Monoclinic CrCo4Rh4 from first principles

CrCo4Rh4 was derived from CrRh8 (I4/mmm; itself a constructed crystal) by replacing 50% of the Rh by Co in an ordered pattern.

Method
The geometry is from r2SCAN (VASP, 450 eV cutoff) under symmetry constraints. Single-point runs followed with MS-PBEl (VASP). Values from the machine-learned potential MACE-MPA-0 follow a separate relaxation.

Computing times, on virtual CPUs of a shared Intel Xeon server
Method | k-points | One run
r2SCAN (VASP) | 9×9×9 | 28 min on 16 CPUs
MS-PBEl (VASP) | 9×9×9 | 36 min on 16 CPUs
MACE-MPA-0 | n/a | under 1 s on 1 CPU
One run is the wall time to compute the 9-atom cell from scratch, at fixed geometry with those k-points, plus any analysis of its bands, orbitals and charges, which differs between methods.

r2SCAN tends to overstate a metal's moments. MS-PBEl is a meta-GGA “made simple”, meant for molecules on metals. The spins were started parallel, and another order may lie lower. A review of the runs doubts the spin moment per atom and formation energy from r2SCAN (VASP), as the run may have ended in a false, metastable or unconverged electronic or spin state.

Structure
The crystal is monoclinic (Cm). Its primitive cell in JSON:
{"lattice_angstrom": [[-3.9395, 3.9871, 1.8119], [3.9395, -3.9871, 1.8119], [3.953, 4.0004, -1.8119]], "species": ["Cr", "Rh", "Rh", "Rh", "Rh", "Co", "Co", "Co", "Co"], "fractional": [[0.9978, 0.0001, 0.9979], [0.3366, 0.3308, 0.6674], [0.6681, 0.3407, 0.0088], [0.9987, 0.3246, 0.3234], [0.6641, 0.0041, 0.6682], [0.6735, 0.6669, 0.3404], [0.3285, 0.6704, 0.9989], [0.996, 0.6605, 0.6564], [0.3367, 0.0019, 0.3386]]}

Properties
Property | r2SCAN | MACE-MPA-0 | MS-PBEl
Formation energy (eV/atom) | 0.078 | 0.048 | n/a
Spin moment per atom (μB) | 1.34 | n/a | 1.15
Volume per atom (Å³) | 12.69 | 12.67 | n/a
Bulk modulus (GPa) | n/a | 215 | n/a

It has no band gap in r2SCAN, and the states at the Fermi level are mainly Rh d and Co d.

Stability
At 0 K, MACE-MPA-0 finds no imaginary vibration in a supercell of 72 atoms. In r2SCAN it is unstable against its elements.